Relaxed surfaces of As2Te3 (P63)

Miller indices refer to the conventional cell with roughly a = 6.9 Å, c = 8.2 Å. A slab's termination, or an adsorbate's site, needn't be the most stable one. Unless it was free, the lattice is the bulk crystal's, which may come from another functional.

A (0001) slab (8 As and 12 Te atoms), relaxed in r2SCAN+D4 with the first 10 atoms held:
20
Lattice="6.9326 0 0 -3.4663 6.0038 0 0 0 28.1395" pbc="T T F"
Te -1.005 2.004 11.293
Te 2.233 4.132 11.293
Te -1.228 5.872 11.293
As 0 0 12.684
As 0 4.003 12.654
Te 4.694 0.132 15.455
Te 1.234 1.872 15.455
Te 4.471 3.999 15.455
As 0 0 16.847
As 3.466 2.001 16.817
Te 4.721 0.173 7.02
Te 1.256 1.829 7.02
Te 4.422 4.002 7.02
As 0 0 8.412
As 3.466 2.001 8.403
Te -0.947 2.026 19.71
Te 2.185 4.171 19.71
Te -1.238 5.811 19.71
As 0 0 21.076
As 0 4.003 21.137

A (10-10) slab (12 As and 18 Te atoms), relaxed in r2SCAN+D4:
30
Lattice="6.9326 0 0 0 8.3254 0 0 0 32.2715" pbc="T T F"
Te 1.811 1.515 7.364
As 6.63 3.087 7.455
Te 0.665 5.29 8.576
Te 5.428 1.49 9.128
As 3.011 2.494 9.454
As 6.931 6.02 10.994
Te 2.48 0.558 11.15
Te 4.651 4.761 11.218
Te 1.259 4.603 12.798
As 3.408 6.125 13.103
As 3.462 1.903 13.198
Te 5.685 0.489 13.332
Te 2.243 0.572 15.116
Te 4.47 4.745 15.077
As 6.924 1.902 15.162
As 3.475 6.065 17.11
Te 5.929 0.582 17.195
Te 1.223 4.735 17.155
Te 4.714 4.652 18.94
As 0.004 6.066 19.073
As 0.058 1.963 19.168
Te 2.207 0.44 19.473
Te 5.748 0.598 21.054
Te 0.986 4.721 21.122
As 3.468 1.857 21.277
As 0.455 6.656 22.818
Te 4.97 5.653 23.143
Te 2.801 1.127 23.696
As 3.769 7.25 24.816
Te 1.656 5.678 24.907

A (10-13) slab (20 As and 30 Te atoms), relaxed in r2SCAN+D4 with the first 26 atoms held:
50
Lattice="6.9326 0 0 3.4663 19.8426 0 0 0 29.3223" pbc="T T F"
Te 1.005 0.279 11.694
As 3.466 13.5 11.669
As 6.933 2.683 12.116
Te 5.704 9.175 12.168
Te 8.166 18.191 12.587
Te 2.233 7.596 12.898
Te 4.694 16.612 13.317
As 3.466 9.879 13.376
Te 5.928 5.665 13.791
As 3.466 18.88 13.769
As 6.933 8.05 14.188
Te 7.937 14.672 14.213
As 6.933 17.075 14.635
Te 2.238 3.725 14.687
Te 4.7 12.741 15.106
Te 5.699 2.146 15.417
Te 8.161 11.162 15.836
As 6.933 4.429 15.895
Te 2.462 0.215 16.31
As 6.933 13.43 16.288
As 3.466 2.6 16.707
Te 4.471 9.222 16.732
As 3.466 11.626 17.154
Te 9.171 18.118 17.206
Te 8.166 7.291 17.625
Te 5.699 16.539 17.936
Te 2.283 0.293 7.555
Te 9.304 18.452 8.02
Te 5.977 16.466 8.747
As 7.038 0.669 8.926
As 7.059 18.743 9.359
Te 9.137 14.56 9.643
Te 1.312 3.924 10.174
Te 5.644 12.99 10.32
Te 4.637 2.28 10.873
As 6.91 15.214 10.861
Te 2.487 11.098 11.269
As 3.421 4.446 11.506
Te 4.682 5.726 18.38
As 6.986 18.751 18.558
As 3.462 8.01 18.81
Te 9.412 14.371 18.787
As 3.341 16.724 19.145
Te 0.91 3.706 19.201
As 6.943 6.135 19.645
Te 4.543 1.863 20.084
Te 1.124 0.159 20.813
As 6.814 2.445 21.256
Te 7.478 17.843 21.263
As 3.454 0.393 22.005

A (10-12) slab (16 As and 24 Te atoms), relaxed in r2SCAN+D4 with the first 20 atoms held:
40
Lattice="6.9326 0 0 0 14.6115 0 0 0 29.0116" pbc="T T F"
Te 2.233 8.618 11.542
Te 1.005 1.203 11.618
As 0 3.643 11.619
As 3.466 10.949 11.619
As 0 9.287 12.735
Te 5.928 6.869 12.754
Te 4.7 14.067 12.83
Te 1.228 12.637 13.821
As 0 0.337 13.875
Te 2.238 5.114 13.972
Te 5.699 3.684 14.963
As 0 6.015 15.04
Te 4.471 10.881 15.039
As 3.466 13.321 15.04
Te 2.462 1.935 16.175
As 3.466 4.353 16.156
Te 1.234 9.133 16.251
Te 4.694 7.703 17.242
As 3.466 10.015 17.296
Te 5.704 0.18 17.393
Te 2.279 0.554 7.527
Te 5.838 13.592 8.257
As 0.113 1.15 8.851
Te 2.524 11.757 9.309
Te 1.318 4.56 9.529
As 3.599 14.11 9.536
Te 4.631 3.082 10.422
Te 5.683 10.015 10.552
As 3.391 5.286 10.861
Te 2.184 13.082 18.093
Te 0.861 5.734 18.277
As 0.013 8.356 18.441
As 3.429 0.77 18.57
Te 5.766 11.171 19.438
As 6.82 13.48 19.386
Te 4.459 4.004 19.511
Te 1.04 2.416 20.527
As 6.781 4.774 20.485
Te 3.937 0.359 21.324
As 3.372 2.851 21.648

A (10-12) slab (16 As and 24 Te atoms), relaxed in r2SCAN+D4 with the first 20 atoms held:
40
Lattice="6.9326 0 0 0 14.6115 0 0 0 29.0116" pbc="T T F"
Te 2.233 8.618 11.542
Te 1.005 1.203 11.618
As 0 3.643 11.619
As 3.466 10.949 11.619
As 0 9.287 12.735
Te 5.928 6.869 12.754
Te 4.7 14.067 12.83
Te 1.228 12.637 13.821
As 0 0.337 13.875
Te 2.238 5.114 13.972
Te 5.699 3.684 14.963
As 0 6.015 15.04
Te 4.471 10.881 15.039
As 3.466 13.321 15.04
Te 2.462 1.935 16.175
As 3.466 4.353 16.156
Te 1.234 9.133 16.251
Te 4.694 7.703 17.242
As 3.466 10.015 17.296
Te 5.704 0.18 17.393
Te 2.306 0.554 7.506
Te 5.859 13.575 8.248
As 0.134 1.146 8.802
Te 2.532 11.759 9.307
Te 1.316 4.539 9.504
As 3.623 14.105 9.522
Te 4.645 3.044 10.433
Te 5.679 10.006 10.552
As 3.413 5.266 10.767
Te 2.177 13.105 18.109
Te 0.889 5.769 18.314
As 0.009 8.361 18.441
As 3.432 0.789 18.572
As 6.817 13.521 19.415
Te 4.504 3.99 19.523
Te 5.765 11.209 19.453
Te 1.069 2.45 20.549
As 6.8 4.804 20.518
Te 3.94 0.355 21.331
As 3.412 2.857 21.662
